Relaxed surfaces of CdMg3V4F16 (Cmmm)

Miller indices refer to the conventional cell with roughly a = 6.8 Å, b = 6.8 Å, c = 12.7 Å. A slab's termination, or an adsorbate's site, needn't be the most stable one. Unless it was free, the lattice is the bulk crystal's, which may come from another functional.

A (100) slab with H added as an adsorbate (6 Cd, 96 F, 1 H, 18 Mg and 24 V atoms, net moment 0.7 μB), relaxed in r2SCAN with the first 88 atoms held:
145
Lattice="6.7547 0 0 0 25.3428 0 0 0 24.1837" pbc="T T F"
Cd 3.377 0 5
Cd 3.377 12.671 5
F 0 0 6.247
F 0 3.241 6.168
F 0 6.336 6.216
F 0 9.43 6.168
F 0 12.671 6.247
F 0 15.913 6.168
F 0 19.007 6.216
F 0 22.102 6.168
V 0 1.632 7.354
F 1.941 1.892 7.427
F 4.814 1.892 7.427
V 0 4.76 7.42
F 2.13 4.796 7.401
F 4.624 4.796 7.401
V 0 7.911 7.42
F 2.13 7.876 7.401
F 4.624 7.876 7.401
F 1.941 10.779 7.427
F 4.814 10.779 7.427
V 0 11.039 7.354
V 0 14.304 7.354
F 1.941 14.564 7.427
F 4.814 14.564 7.427
V 0 17.432 7.42
F 2.13 17.467 7.401
F 4.624 17.467 7.401
F 2.13 20.547 7.401
F 4.624 20.547 7.401
V 0 20.582 7.42
F 1.941 23.451 7.427
F 4.814 23.451 7.427
V 0 23.71 7.354
Mg 3.377 3.131 7.59
Mg 3.377 6.336 7.572
Mg 3.377 9.541 7.59
Mg 3.377 15.802 7.59
Mg 3.377 19.007 7.572
Mg 3.377 22.212 7.59
F 0 0 8.668
F 0 12.671 8.668
F 0 3.205 8.811
F 0 6.336 8.835
F 0 9.467 8.811
F 0 15.876 8.811
F 0 19.007 8.835
F 0 22.138 8.811
F 3.377 3.192 9.522
F 3.377 6.336 9.488
F 3.377 9.479 9.522
F 3.377 15.864 9.522
F 3.377 19.007 9.488
F 3.377 22.151 9.522
F 3.377 0 9.609
F 3.377 12.671 9.609
Cd 0 0 10.842
V 3.377 1.566 10.842
F 1.348 1.784 10.842
F 5.407 1.784 10.842
Mg 0 3.245 10.842
F 1.284 4.794 10.842
V 3.377 4.764 10.842
F 5.47 4.794 10.842
Mg 0 6.336 10.842
F 1.284 7.877 10.842
V 3.377 7.907 10.842
F 5.47 7.877 10.842
Mg 0 9.427 10.842
F 1.348 10.887 10.842
F 5.407 10.887 10.842
V 3.377 11.106 10.842
Cd 0 12.671 10.842
V 3.377 14.237 10.842
F 1.348 14.456 10.842
F 5.407 14.456 10.842
Mg 0 15.916 10.842
V 3.377 17.435 10.842
F 1.284 17.466 10.842
F 5.47 17.466 10.842
Mg 0 19.007 10.842
F 1.284 20.549 10.842
F 5.47 20.549 10.842
V 3.377 20.579 10.842
Mg 0 22.098 10.842
F 1.348 23.559 10.842
F 5.407 23.559 10.842
V 3.377 23.777 10.842
F 3.377 12.671 12.075
F 3.377 0 12.161
F 3.377 3.194 12.171
F 3.377 6.333 12.201
F 3.377 9.478 12.164
F 3.377 15.865 12.164
F 3.377 19.01 12.201
F 3.377 22.149 12.171
F 0 6.354 12.845
F 0 18.989 12.845
F 6.753 3.213 12.861
F 0 9.475 12.873
F 0 15.868 12.873
F 6.753 22.13 12.862
F 6.75 0 13.016
F 0.002 12.672 13.016
Mg 3.377 3.211 14.081
Mg 3.377 6.367 14.113
Mg 3.377 9.559 14.094
Mg 3.377 15.784 14.094
Mg 3.377 18.976 14.113
Mg 3.377 22.132 14.081
V 6.753 1.643 14.313
F 2.048 1.807 14.302
F 4.703 1.807 14.305
V 0 4.781 14.255
F 2.135 4.804 14.286
F 4.618 4.804 14.286
V 0 7.925 14.267
F 2.131 7.89 14.287
F 4.623 7.89 14.287
F 1.942 10.792 14.259
F 4.812 10.792 14.258
V 0 11.044 14.331
V 0 14.299 14.331
F 1.942 14.552 14.259
F 4.812 14.551 14.258
V 0 17.418 14.267
F 2.131 17.453 14.287
F 4.624 17.453 14.287
F 2.135 20.539 14.286
F 4.618 20.539 14.286
V 0 20.562 14.255
F 2.048 23.536 14.302
F 4.703 23.536 14.305
V 6.753 23.701 14.313
Cd 3.371 0 15.162
F 6.75 12.672 15.442
F 0.006 0.001 15.474
F 0 3.245 15.502
F -0.001 6.35 15.474
F -0.001 9.441 15.524
F -0.001 15.902 15.524
F 0 18.993 15.474
F 0 22.098 15.502
Cd 3.375 12.671 16.702
H 3.374 0.003 16.849

A (100) slab (6 Cd, 96 F, 18 Mg and 24 V atoms, net moment 1.7 μB), relaxed in r2SCAN with the first 88 atoms held:
144
Lattice="6.7547 0 0 0 25.3428 0 0 0 24.1837" pbc="T T F"
Cd 3.377 0 5
Cd 3.377 12.671 5
F 0 0 6.247
F 0 3.241 6.168
F 0 6.336 6.216
F 0 9.43 6.168
F 0 12.671 6.247
F 0 15.913 6.168
F 0 19.007 6.216
F 0 22.102 6.168
V 0 1.632 7.354
F 1.941 1.892 7.427
F 4.814 1.892 7.427
V 0 4.76 7.42
F 2.13 4.796 7.401
F 4.624 4.796 7.401
V 0 7.911 7.42
F 2.13 7.876 7.401
F 4.624 7.876 7.401
F 1.941 10.779 7.427
F 4.814 10.779 7.427
V 0 11.039 7.354
V 0 14.304 7.354
F 1.941 14.564 7.427
F 4.814 14.564 7.427
V 0 17.432 7.42
F 2.13 17.467 7.401
F 4.624 17.467 7.401
F 2.13 20.547 7.401
F 4.624 20.547 7.401
V 0 20.582 7.42
F 1.941 23.451 7.427
F 4.814 23.451 7.427
V 0 23.71 7.354
Mg 3.377 3.131 7.59
Mg 3.377 6.336 7.572
Mg 3.377 9.541 7.59
Mg 3.377 15.802 7.59
Mg 3.377 19.007 7.572
Mg 3.377 22.212 7.59
F 0 0 8.668
F 0 12.671 8.668
F 0 3.205 8.811
F 0 6.336 8.835
F 0 9.467 8.811
F 0 15.876 8.811
F 0 19.007 8.835
F 0 22.138 8.811
F 3.377 3.192 9.522
F 3.377 6.336 9.488
F 3.377 9.479 9.522
F 3.377 15.864 9.522
F 3.377 19.007 9.488
F 3.377 22.151 9.522
F 3.377 0 9.609
F 3.377 12.671 9.609
Cd 0 0 10.842
V 3.377 1.566 10.842
F 1.348 1.784 10.842
F 5.407 1.784 10.842
Mg 0 3.245 10.842
F 1.284 4.794 10.842
V 3.377 4.764 10.842
F 5.47 4.794 10.842
Mg 0 6.336 10.842
F 1.284 7.877 10.842
V 3.377 7.907 10.842
F 5.47 7.877 10.842
Mg 0 9.427 10.842
F 1.348 10.887 10.842
F 5.407 10.887 10.842
V 3.377 11.106 10.842
Cd 0 12.671 10.842
V 3.377 14.237 10.842
F 1.348 14.456 10.842
F 5.407 14.456 10.842
Mg 0 15.916 10.842
V 3.377 17.435 10.842
F 1.284 17.466 10.842
F 5.47 17.466 10.842
Mg 0 19.007 10.842
F 1.284 20.549 10.842
F 5.47 20.549 10.842
V 3.377 20.579 10.842
Mg 0 22.098 10.842
F 1.348 23.559 10.842
F 5.407 23.559 10.842
V 3.377 23.777 10.842
F 3.377 12.671 12.076
F 3.377 0 12.155
F 3.378 3.196 12.171
F 3.377 6.335 12.2
F 3.377 9.479 12.164
F 3.377 15.864 12.164
F 3.377 19.008 12.2
F 3.378 22.147 12.171
F 0 6.359 12.846
F 0 18.984 12.846
F 0 3.221 12.867
F 0 9.48 12.873
F 0 15.863 12.873
F 0 22.122 12.867
F 6.753 0 13.015
F 0 12.672 13.014
Mg 3.378 3.238 14.08
Mg 3.377 6.383 14.111
Mg 3.377 9.569 14.093
Mg 3.377 15.774 14.093
Mg 3.377 18.96 14.111
Mg 3.378 22.105 14.08
V 0 1.655 14.319
F 2.038 1.859 14.316
F 4.716 1.859 14.317
V 0 4.791 14.26
F 2.135 4.826 14.288
F 4.62 4.826 14.289
V 0 7.931 14.268
F 2.131 7.902 14.288
F 4.624 7.902 14.288
F 1.942 10.8 14.259
F 4.812 10.8 14.258
V 0 11.047 14.331
V 0 14.296 14.331
F 1.942 14.543 14.259
F 4.812 14.543 14.259
V 0 17.412 14.268
F 2.131 17.441 14.288
F 4.624 17.441 14.288
F 2.135 20.518 14.289
F 4.62 20.517 14.288
V 0 20.552 14.26
F 2.038 23.484 14.316
F 4.716 23.484 14.318
V 0 23.688 14.319
Cd 3.374 0 15.103
F 0 12.672 15.444
F 0.003 0.001 15.47
F 0.001 3.264 15.515
F 0 6.36 15.48
F 0 9.446 15.527
F 0 15.897 15.527
F 0 18.983 15.48
F 0 22.079 15.516
Cd 3.379 12.671 16.697

A (100) slab (6 Cd, 96 F, 18 Mg and 24 V atoms), relaxed in HSE06+D4 with the first 88 atoms held:
144
Lattice="6.7547 0 0 0 25.3428 0 0 0 24.1837" pbc="T T F"
Cd 3.377 0 5
Cd 3.377 12.671 5
F 0 0 6.247
F 0 3.241 6.168
F 0 6.336 6.216
F 0 9.43 6.168
F 0 12.671 6.247
F 0 15.913 6.168
F 0 19.007 6.216
F 0 22.102 6.168
V 0 1.632 7.354
F 1.941 1.892 7.427
F 4.814 1.892 7.427
V 0 4.76 7.42
F 2.13 4.796 7.401
F 4.624 4.796 7.401
V 0 7.911 7.42
F 2.13 7.876 7.401
F 4.624 7.876 7.401
F 1.941 10.779 7.427
F 4.814 10.779 7.427
V 0 11.039 7.354
V 0 14.304 7.354
F 1.941 14.564 7.427
F 4.814 14.564 7.427
V 0 17.432 7.42
F 2.13 17.467 7.401
F 4.624 17.467 7.401
F 2.13 20.547 7.401
F 4.624 20.547 7.401
V 0 20.582 7.42
F 1.941 23.451 7.427
F 4.814 23.451 7.427
V 0 23.71 7.354
Mg 3.377 3.131 7.59
Mg 3.377 6.336 7.572
Mg 3.377 9.541 7.59
Mg 3.377 15.802 7.59
Mg 3.377 19.007 7.572
Mg 3.377 22.212 7.59
F 0 0 8.668
F 0 12.671 8.668
F 0 3.205 8.811
F 0 6.336 8.835
F 0 9.467 8.811
F 0 15.876 8.811
F 0 19.007 8.835
F 0 22.138 8.811
F 3.377 3.192 9.522
F 3.377 6.336 9.488
F 3.377 9.479 9.522
F 3.377 15.864 9.522
F 3.377 19.007 9.488
F 3.377 22.151 9.522
F 3.377 0 9.609
F 3.377 12.671 9.609
Cd 0 0 10.842
V 3.377 1.566 10.842
F 1.348 1.784 10.842
F 5.407 1.784 10.842
Mg 0 3.245 10.842
F 1.284 4.794 10.842
V 3.377 4.764 10.842
F 5.47 4.794 10.842
Mg 0 6.336 10.842
F 1.284 7.877 10.842
V 3.377 7.907 10.842
F 5.47 7.877 10.842
Mg 0 9.427 10.842
F 1.348 10.887 10.842
F 5.407 10.887 10.842
V 3.377 11.106 10.842
Cd 0 12.671 10.842
V 3.377 14.237 10.842
F 1.348 14.456 10.842
F 5.407 14.456 10.842
Mg 0 15.916 10.842
V 3.377 17.435 10.842
F 1.284 17.466 10.842
F 5.47 17.466 10.842
Mg 0 19.007 10.842
F 1.284 20.549 10.842
F 5.47 20.549 10.842
V 3.377 20.579 10.842
Mg 0 22.098 10.842
F 1.348 23.559 10.842
F 5.407 23.559 10.842
V 3.377 23.777 10.842
F 3.377 0 12.116
F 3.377 12.671 12.116
F 3.377 3.204 12.188
F 3.377 6.336 12.204
F 3.377 9.468 12.188
F 3.377 15.875 12.188
F 3.377 19.007 12.204
F 3.377 22.139 12.188
F 0 6.336 12.847
F 0 19.007 12.847
F 0 3.105 12.896
F 0 9.566 12.896
F 0 15.776 12.896
F 0 22.238 12.896
F 0 0 13.088
F 0 12.671 13.088
Mg 3.377 3.136 14.089
Mg 3.377 6.336 14.113
Mg 3.377 9.535 14.089
Mg 3.377 15.808 14.089
Mg 3.377 19.007 14.113
Mg 3.377 22.207 14.089
V 0 1.638 14.333
F 1.903 1.878 14.313
F 4.852 1.878 14.313
V 0 4.764 14.272
F 2.146 4.775 14.311
F 4.608 4.775 14.311
V 0 7.908 14.272
F 2.146 7.897 14.311
F 4.608 7.897 14.311
F 1.903 10.794 14.313
F 4.852 10.794 14.313
V 0 11.034 14.333
V 0 14.309 14.333
F 1.903 14.549 14.313
F 4.852 14.549 14.313
V 0 17.435 14.272
F 2.146 17.446 14.311
F 4.608 17.446 14.311
V 0 20.579 14.272
F 2.146 20.568 14.311
F 4.608 20.568 14.311
F 1.903 23.465 14.313
F 4.852 23.465 14.313
V 0 23.705 14.333
F 0 0 15.47
F 0 3.105 15.522
F 0 6.336 15.509
F 0 9.567 15.522
F 0 12.671 15.47
F 0 15.776 15.522
F 0 19.007 15.509
F 0 22.238 15.522
Cd 3.377 0 16.957
Cd 3.377 12.671 16.957
